Relaxed structures: amorphous B58Si35O7 at 2.482 g/cm³

A learned potential made each cell by melting and quenching, and DFT then relaxed it at 0 K.

A cell of the glass, at a fixed density (58 B, 7 O and 35 Si atoms), relaxed in r2SCAN+rVV10:
100
Lattice="10.4831 0 0 0 10.4831 0 0 0 10.4831" pbc="T T T"
B 0.546 0.368 0.212
B 6.417 7.385 0.242
B 9.72 6.804 0.276
B 4.578 3.7 0.357
B 3.684 6.357 0.579
Si 3.86 1.071 0.66
B 7.839 3.029 0.704
B 6.867 9.094 0.672
B 5.416 10.228 0.669
Si 0.583 3.548 0.898
B 9.815 9.951 0.918
B 8.105 10.226 0.892
B 3.313 4.69 0.976
Si 2.922 7.976 1.346
B 8.787 6.106 1.545
B 9.166 3.096 1.777
Si 10.02 8.138 1.934
Si 6.845 6.601 1.989
Si 6.482 3.195 2.083
B 2.143 4 2.132
Si 5 5.084 2.144
Si 6.563 0.696 2.226
Si 9.263 1.075 2.185
O 3.77 1.706 2.189
B 9.575 4.689 2.256
Si 4.399 9.37 2.473
Si 1.489 7.536 3.15
Si 2.695 2.331 3.262
Si 0.801 5.317 3.358
B 2.882 4.382 3.542
Si 6.251 8.343 3.671
Si 8.672 8.45 3.92
B 4.372 5.225 3.993
B 3.221 9.915 4.069
Si 6.794 3.286 4.344
Si 9.42 0.136 4.365
Si 5.697 0.019 4.517
B 2.383 0.796 4.459
Si 4.553 7.1 4.633
B 2.686 8.356 4.618
B 3.553 4.098 5.008
Si 8.587 4.593 4.979
B 5.285 4.321 5.186
B 3.935 0.579 5.325
Si 7.604 1.24 5.336
O 0.225 2.617 5.259
B 0.082 5.329 5.282
Si 0.785 1.061 5.542
Si 9.035 6.818 5.625
Si 4.615 2.4 5.842
B 10.196 3.694 5.96
B 3.335 7.779 6.078
Si 2.727 4.789 6.668
Si 5.834 5.529 6.734
B 4.858 7.337 6.692
B 0.768 4.809 6.816
B 7.835 5.465 6.822
B 0.224 6.49 6.767
B 8.557 3.742 6.925
Si 1.576 7.934 7.065
B 8.048 2.078 7.176
Si 4.074 0.248 7.374
B 0.814 0.777 7.537
B 3.283 6.768 7.466
Si 7.131 0.219 7.644
B 5.083 2.021 7.715
B 9.148 6.65 7.726
B 9.502 1.109 7.791
B 10.109 3.836 7.756
Si 5.583 8.916 7.798
Si 3.335 3.001 8.074
B 1.051 9.575 8.148
B 8.723 5.033 8.229
B 10.43 5.482 8.212
O 8.835 10.383 8.235
B 2.319 0.209 8.408
B 6.613 2.053 8.389
B 9.052 2.59 8.544
B 0.155 2.17 8.556
Si 4.538 4.897 8.564
B 1.82 1.901 8.748
B 3.667 6.555 9.184
B 8.907 7.649 9.16
Si 9.859 9.373 9.293
O 7.854 5.214 9.488
B 7.764 2.682 9.573
B 7.351 8.144 9.584
B 1.709 9.669 9.802
B 6.993 4.111 9.934
B 5.673 8.772 9.881
O 5.599 4.433 10.014
B 2.769 5.391 10.006
Si 0.745 5.52 10.036
B 2.146 0.835 10.133
B 4.84 7.315 10.112
Si 6.951 0.969 10.237
B 0.792 1.949 10.197
B 8.015 6.534 10.256
O 4.596 2.398 10.478
O 2.248 8.609 10.468

A cell of the glass, at a fixed density (58 B, 7 O and 35 Si atoms), relaxed in r2SCAN+rVV10:
100
Lattice="10.4831 0 0 0 10.4831 0 0 0 10.4831" pbc="T T T"
Si 0.077 5.417 0.118
B 8.04 7.117 0.073
Si 1.485 8.6 0.317
Si 8.412 9.15 0.273
B 6.461 6.436 0.374
B 4.924 7.292 0.808
B 4.828 9.1 0.953
B 3.502 3.95 1.079
Si 6.467 10.294 1.102
B 4.152 2.413 1.172
Si 9.787 7.346 1.246
B 3.045 9.716 1.419
Si 5.76 3.655 1.463
Si 3.069 6.611 1.745
B 9.109 4.371 1.842
B 0.329 4.133 1.906
Si 7.988 6.014 1.941
Si 7.797 2.594 1.978
Si 0.777 2.084 2.085
B 8.379 9.892 2.127
Si 3.017 1.114 2.199
B 2.226 8.366 2.242
B 3.951 8.51 2.306
Si 5.644 5.784 2.421
Si 2.213 4.602 2.483
B 7.426 0.766 2.752
B 9.647 3.297 3.014
Si 9.344 8.481 3.276
B 8.815 0.105 3.645
Si 1.141 8.568 3.956
O 6.3 9.227 3.953
Si 10.174 1.556 4.128
Si 4.732 8.677 4.101
B 2.899 0.928 4.205
B 7.119 10.301 4.281
B 5.704 5.837 4.411
O 6.673 3.032 4.795
Si 2.766 4.269 4.765
Si 6.164 1.514 4.907
Si 9.275 4.097 4.928
B 3.682 10.046 5.014
B 1.933 10.106 4.993
B 4.298 1.188 5.204
B 1.432 1.29 5.238
B 2.895 2.314 5.337
B 5.01 7.102 5.272
Si 8.533 7.779 5.3
B 8.507 9.847 5.252
Si 6.839 4.593 5.393
B 4.293 5.446 5.429
B 0.375 7.288 5.356
Si 0.743 5.291 5.478
B 6.778 6.787 5.525
B 7.222 0.175 6.127
B 2.783 9.571 6.472
B 4.306 0.015 6.569
B 1.452 0.168 6.628
B 8.833 0.276 6.62
B 2.129 1.77 6.829
B 3.894 1.844 6.784
B 4.16 6.658 6.754
B 10.028 7.814 6.765
B 5.783 7.449 6.853
Si 9.171 2.93 6.969
B 0.822 6.61 7.048
B 6.864 6.018 7.117
Si 5.926 9.486 7.157
B 5.81 4.511 7.333
B 4.186 5.004 7.283
Si 2.593 7.728 7.273
B 7.903 1.365 7.362
Si 10.33 9.741 7.408
B 3.008 0.446 7.607
B 4.526 3.261 7.643
O 8.465 4.242 7.789
B 8.36 5.752 7.81
O 0.006 3.077 7.893
B 5.363 6.185 8.007
B 9.865 6.648 8.019
Si 1.596 2.939 8.253
B 3.088 4.319 8.504
B 6.051 3.297 8.622
B 7.096 1.915 8.797
O 6.2 9.816 8.793
O 3.199 0.258 9.01
Si 1.791 5.958 8.957
B 9.012 6.187 9.428
B 2.667 7.731 9.366
B 6.638 0.401 9.479
Si 7.975 4.417 9.462
B 5.13 6.121 9.702
Si 10.328 9.92 9.727
O 1.439 2.313 9.768
Si 4.4 3.063 9.794
Si 3.588 9.402 9.861
B 5.984 4.596 10.105
B 3.741 4.953 10.135
Si 8.475 2.372 10.27
B 3.601 6.635 10.301
Si 0.119 1.588 10.452

A cell of the glass, at a fixed density (58 B, 7 O and 35 Si atoms), relaxed in r2SCAN+rVV10:
100
Lattice="10.4831 0 0 0 10.4831 0 0 0 10.4831" pbc="T T T"
B 2.243 10.387 0.018
Si 4.956 4.219 0.109
B 1.899 5.31 0.119
B 9.462 5.995 0.141
B 5.165 8.695 0.221
B 0.362 2.74 0.333
O 6.519 7.995 0.319
B 2.233 8.617 0.458
B 3.701 0.682 0.704
O 1.027 7.923 0.701
B 8.924 9.599 0.68
O 9.893 0.116 0.767
B 0.706 6.555 0.869
B 1.83 3.658 1.136
B 9.295 3.171 1.23
B 8.698 4.804 1.234
Si 3.607 2.612 1.289
B 3.739 8.303 1.366
Si 7.561 2.086 1.519
B 4.663 9.823 1.508
Si 6.731 4.537 1.625
B 2.852 9.857 1.66
B 1.978 5.43 1.801
B 9.587 6.216 1.841
B 6.919 7.962 1.782
B 0.301 2.845 2.057
B 8.159 9.058 2.099
Si 10.223 0.908 2.457
B 9.846 4.414 2.631
Si 3.482 6.572 2.574
B 8.627 7.357 2.64
B 0.555 5.833 2.719
B 1.166 4.183 2.769
Si 5.825 6.466 2.77
B 8.329 0.109 2.893
O 4.163 2.433 2.88
Si 6.138 9.588 2.887
B 6.901 0.983 3.163
Si 1.501 10.16 3.228
Si 5.347 1.995 3.962
Si 6.499 4.012 4.029
O 8.426 7.089 3.982
Si 2.268 3.659 4.359
Si 8.852 3.864 4.387
Si 0.946 6.912 4.407
B 2.995 6.739 4.579
B 0.698 8.929 4.636
B 3.681 5.057 4.672
B 5.726 8.648 4.67
Si 2.066 1.35 4.837
Si 8.023 0.76 4.895
B 5.686 6.915 4.855
B 4.21 7.828 5.088
Si 7.547 7.67 5.243
B 5.51 5.191 5.311
B 9.004 2.224 5.591
Si 2.445 8.69 5.679
B 9.945 9.521 5.724
B 8.091 9.551 5.726
Si 4.13 0.85 5.753
B 4.193 6.193 5.81
B 4.571 9.36 5.77
B 0.246 5.981 6.052
B 9.572 4.811 6.247
Si 0.14 1.067 6.296
Si 1.168 4.173 6.283
B 8.354 3.697 6.375
B 8.214 7.281 7.041
Si 6.542 4.319 7.066
B 9.496 6.274 7.069
B 8.829 8.905 7.093
B 7.49 10.092 7.347
B 10.363 9.768 7.45
Si 3.195 5.585 7.526
Si 5.625 9.113 7.518
Si 9.012 2.425 7.758
Si 1.584 8.753 7.819
Si 3.791 1.669 7.988
Si 0.946 6.549 7.987
B 7.095 7.943 8.064
Si 2.23 3.407 8.16
Si 8.047 5.723 8.34
B 10.017 0.704 8.44
B 8.047 0.831 8.455
B 8.904 9.855 8.548
Si 5.597 2.955 8.759
B 4.526 9.249 9.175
B 2.769 9.188 9.313
B 3.615 0.249 9.451
Si 9.519 4.027 9.747
B 0.458 5.585 9.701
B 7.568 7.934 9.71
B 1.203 3.919 9.84
Si 3.6 5.962 9.785
O 8.349 6.672 9.83
O 8.659 9.083 9.872
Si 6.713 1.236 9.95
Si 0.551 0.915 10.131
B 3.715 7.921 10.102
B 5.137 10.446 10.373

A cell of the glass, at a fixed density (58 B, 7 O and 35 Si atoms), relaxed in r2SCAN+rVV10:
100
Lattice="10.4831 0 0 0 10.4831 0 0 0 10.4831" pbc="T T T"
B 6.387 6.652 0.131
Si 3.303 4.397 0.428
Si 9.384 5.621 0.372
B 7.155 8.075 0.758
Si 7.182 3.304 0.851
B 2.785 8.326 1.021
Si 9.657 0.062 1.162
Si 2.436 1.321 1.158
B 0.921 5.933 1.235
Si 4.839 5.865 1.217
B 7.774 6.497 1.222
B 0.527 7.637 1.157
B 6.732 5.215 1.273
Si 5.921 9.704 1.26
Si 0.24 2.127 1.388
B 8.511 7.95 1.818
B 2.616 9.872 1.758
B 4.163 9.002 1.917
B 1.964 7.086 2.111
B 10.082 8.757 2.051
B 3.713 7.214 2.215
B 1.412 8.721 2.285
Si 3.58 2.952 2.391
B 7.025 2.309 2.564
B 6.313 0.703 2.742
O 8.992 0.278 2.8
Si 0.511 5.195 3.021
B 5.345 2.245 3.161
Si 9.875 3.203 3.296
B 7.924 1.038 3.362
Si 6.544 5.353 3.36
B 9.071 8.143 3.395
B 4.132 8.14 3.581
B 9.757 9.733 3.587
B 4.942 6.572 3.748
B 2.336 8.019 3.693
Si 3.833 10.059 3.743
B 6.488 3.386 3.89
B 8.091 2.629 3.963
Si 2.374 4.116 3.954
B 5.286 0.804 4.181
O 7.872 5.775 4.202
B 6.882 0.116 4.333
Si 9.397 6.385 4.336
O 2.515 0.216 4.405
Si 7.44 8.718 4.406
B 5.57 8.041 4.651
B 5.4 2.429 4.944
O 1.746 7.834 5.034
Si 3.894 5.477 5.075
B 10.455 10.18 5.052
B 8.013 1.225 5.184
Si 0.771 3.095 5.194
B 1.7 0.015 5.498
B 7.124 2.717 5.465
B 6.277 1.085 5.666
B 0.495 1.241 5.714
B 1.042 8.897 5.868
B 9.385 0.633 6.118
O 8.153 8.689 6.09
Si 4.375 3.539 6.247
B 9.777 5.853 6.25
Si 2.495 6.761 6.331
B 5.294 8.501 6.313
B 9.417 9.378 6.49
B 0.107 4.4 6.557
B 7.541 3.734 6.744
O 10.433 8.318 6.691
B 1.715 1.033 6.979
B 0.895 5.87 6.985
B 2.222 9.737 7.025
B 8.899 4.573 7.084
B 3.974 9.322 7.121
Si 5.59 10.472 7.282
B 10.44 1.377 7.368
B 10.234 7.039 7.419
Si 7.062 8.383 7.379
O 7.276 6.658 7.478
B 4.461 7.639 7.508
Si 2.752 2.655 7.639
B 8.7 6.191 7.662
B 2.894 8.192 7.836
B 9.563 0.025 7.866
Si 5.941 3.999 7.915
B 0.915 0.09 8.109
Si 9.936 3.145 8.153
Si 1.435 4.496 8.373
Si 5.82 6.248 8.606
B 9.641 6.992 9.144
Si 8.205 8.428 9.547
Si 6.236 0.248 9.553
Si 8.542 0.222 9.572
Si 2.352 7.647 9.643
Si 5.8 2.503 9.685
Si 3.515 2.372 9.818
B 0.262 8.182 9.916
Si 0.996 9.952 9.906
B 1.858 5.545 10.108
B 0.54 6.601 10.192
Si 9.349 3.324 10.397

A cell of the glass, at a fixed density (58 B, 7 O and 35 Si atoms), relaxed in r2SCAN+rVV10:
100
Lattice="10.4831 0 0 0 10.4831 0 0 0 10.4831" pbc="T T T"
Si 7.12 8.066 0.098
Si 5.978 5.63 0.154
Si 0.179 6.501 0.315
B 9.045 1.866 0.38
Si 3.316 8.053 0.428
B 2.35 9.949 0.365
O 2.773 4.114 0.513
B 7.751 4.587 0.461
Si 7.208 2.617 0.648
Si 4.036 2.854 0.863
Si 1.189 3.717 1.227
Si 8.889 9.26 1.181
O 0.49 5.194 1.318
B 1.624 8.768 1.359
B 0.08 8.147 1.589
Si 5.394 10.42 1.625
Si 3.216 0.788 1.718
Si 5.307 8.125 1.659
Si 9.168 1.529 2.328
Si 8.177 4.855 2.485
Si 5.082 5.455 2.458
B 6.491 2.428 2.56
B 4.962 3.318 2.583
B 8.039 10.351 2.685
O 0.109 0.802 2.772
B 6.558 0.755 3.046
B 1.678 2.963 3.038
B 9.639 7.863 2.987
B 8.594 6.567 3.339
Si 2.042 8.067 3.303
B 9.291 3.294 3.375
B 6.287 3.948 3.397
B 5.632 7.22 3.395
B 2.582 1.507 3.486
B 0.878 1.584 3.63
B 3.188 5.417 3.725
B 7.686 3.256 3.789
B 1.745 4.465 3.836
B 8.513 9.058 3.766
B 1.675 6.161 3.936
Si 3.56 3.189 4.069
B 0.335 3.313 4.104
Si 4.18 8.331 4.202
B 7.441 10.251 4.257
B 4.611 6.189 4.415
Si 10.234 6.516 4.547
Si 7.268 7.518 4.511
B 9.889 8.592 4.697
B 6.068 0.603 4.845
B 1.817 0.815 4.873
B 3.062 6.779 4.907
Si 1.155 9.442 5.025
B 6.596 3.657 5.144
B 7.882 2.669 5.506
B 7.663 0.899 5.608
Si 0.391 2.042 5.725
O 3.645 3.155 5.738
B 6.221 2 5.778
Si 4.726 9.893 5.813
Si 5.843 5.372 5.917
B 8.977 1.669 6.406
O 2.279 4.957 6.442
B 6.845 7.089 6.381
B 2.961 6.29 6.533
Si 2.702 0.427 6.636
Si 9.898 5.333 6.562
B 3.327 4.008 6.779
Si 9.608 8.634 6.751
O 5.707 1.948 7.131
Si 5.402 8.172 7.281
Si 8.723 3.449 7.413
B 4.573 5.252 7.441
B 1.241 5.485 7.41
Si 1.381 8.844 7.485
Si 8.396 6.75 7.579
Si 8.415 10.468 7.591
B 3.948 6.844 7.917
B 2.143 7.06 7.954
B 1.965 1.615 8.11
B 6.081 2.738 8.145
O 7.195 3.532 8.148
B 2.341 3.268 8.351
B 3.901 4.002 8.492
B 1.097 4.394 8.715
Si 6.5 9.54 8.832
B 0.914 2.637 8.892
B 10.049 3.629 9.016
B 4.447 5.593 9.137
Si 1.239 0.02 9.189
B 4.767 2.865 9.35
B 1.483 6.014 9.25
B 3.092 6.7 9.46
B 2.788 4.868 9.709
Si 9.45 0.239 9.79
Si 8.436 6.244 9.912
B 5.367 0.229 9.99
B 5.817 1.849 9.977
B 8.914 3.476 10.236
B 10.465 2.686 10.408
B 3.922 10.07 10.352

A cell of the glass, at a fixed density (58 B, 7 O and 35 Si atoms), relaxed in r2SCAN+rVV10:
100
Lattice="10.4831 0 0 0 10.4831 0 0 0 10.4831" pbc="T T T"
B 2.909 7.1 0.062
O 3.337 1.37 0.188
B 2.714 4.107 0.208
Si 0.528 1.499 0.503
Si 5.926 3.455 0.965
B 4.259 4.619 0.961
B 4.358 6.499 0.953
B 1.488 6.604 1.043
Si 9.907 4.247 1.128
B 1.38 4.84 1.115
B 8.92 9.947 1.141
B 0.288 10.111 1.127
Si 10.132 7.209 1.236
B 6.333 0.663 1.326
B 8.071 1.026 1.41
Si 6.114 7.417 1.446
O 5.405 1.805 1.699
Si 3.747 1.374 1.928
O 9.322 5.773 1.93
B 2.889 7.267 1.883
B 2.798 4.213 1.981
B 10.058 8.934 2.116
B 7.541 10.179 2.283
Si 9.133 2.46 2.453
B 1.957 5.768 2.482
Si 5.62 9.31 2.672
Si 3.999 5.691 2.761
B 0.957 9.651 2.784
B 2.952 2.87 2.985
Si 7.19 3.712 3.097
B 2.844 8.57 3.073
B 3.886 10.27 3.06
Si 8.255 5.834 3.322
B 7.231 7.514 3.409
B 2.313 10.068 3.65
B 7.895 9.261 3.664
B 0.848 0.256 4.198
Si 9.898 9.265 4.174
Si 0.012 2.073 4.386
Si 1.387 5.59 4.375
B 6.457 8.621 4.383
Si 4.624 1.373 4.519
B 4.739 6.093 4.617
Si 2.008 3.4 4.669
B 6.316 2.801 4.841
Si 3.004 7.276 4.828
B 6.309 6.906 4.909
Si 9.724 5.833 5.136
B 7.28 9.946 5.197
Si 4.801 4.215 5.402
B 6.513 0.987 5.453
Si 2.011 0.128 5.912
Si 10.273 7.902 5.994
Si 7.538 5.539 6.107
B 6.165 8.689 6.054
B 3.638 1.184 6.223
B 5.061 0.278 6.367
B 7.275 2.299 6.368
Si 9.313 2.191 6.463
B 6.486 3.842 6.461
O 4.988 9.349 6.485
Si 3.175 3.033 6.78
Si 1.998 8.492 6.762
B 7.678 9.444 6.852
B 7.119 7.769 7.113
B 6.353 1.105 7.244
O 1.954 5.779 7.285
Si 3.386 6.591 7.322
B 8.842 8.198 7.386
B 5.031 4.105 7.509
Si 0.462 0.746 7.567
B 4.62 1.384 7.703
B 8.05 6.555 7.711
O 7.263 0.007 7.836
B 6.132 2.753 8.016
Si 10.073 3.756 8.058
Si 1.591 2.587 8.425
Si 0.716 5.734 8.44
B 4.701 5.572 8.472
B 9.534 6.98 8.516
Si 6.233 6.901 8.74
B 9.5 8.649 8.959
Si 2.804 8.744 9.182
B 7.358 10.333 9.301
Si 4.152 0.357 9.418
B 8.106 6.151 9.41
Si 0.662 9.654 9.382
B 6.83 2.853 9.686
Si 8.447 4.149 9.733
O 9.747 1.419 9.853
B 3.735 5.545 9.971
B 6.559 8.875 10.009
B 1.916 5.635 10.105
B 9.065 7.466 10.119
B 8.318 9.091 10.159
B 8.708 0.589 10.323
B 7.12 1.261 10.307
B 2.258 2.459 10.298
B 5.869 10.386 10.272
B 7.348 7.451 10.414
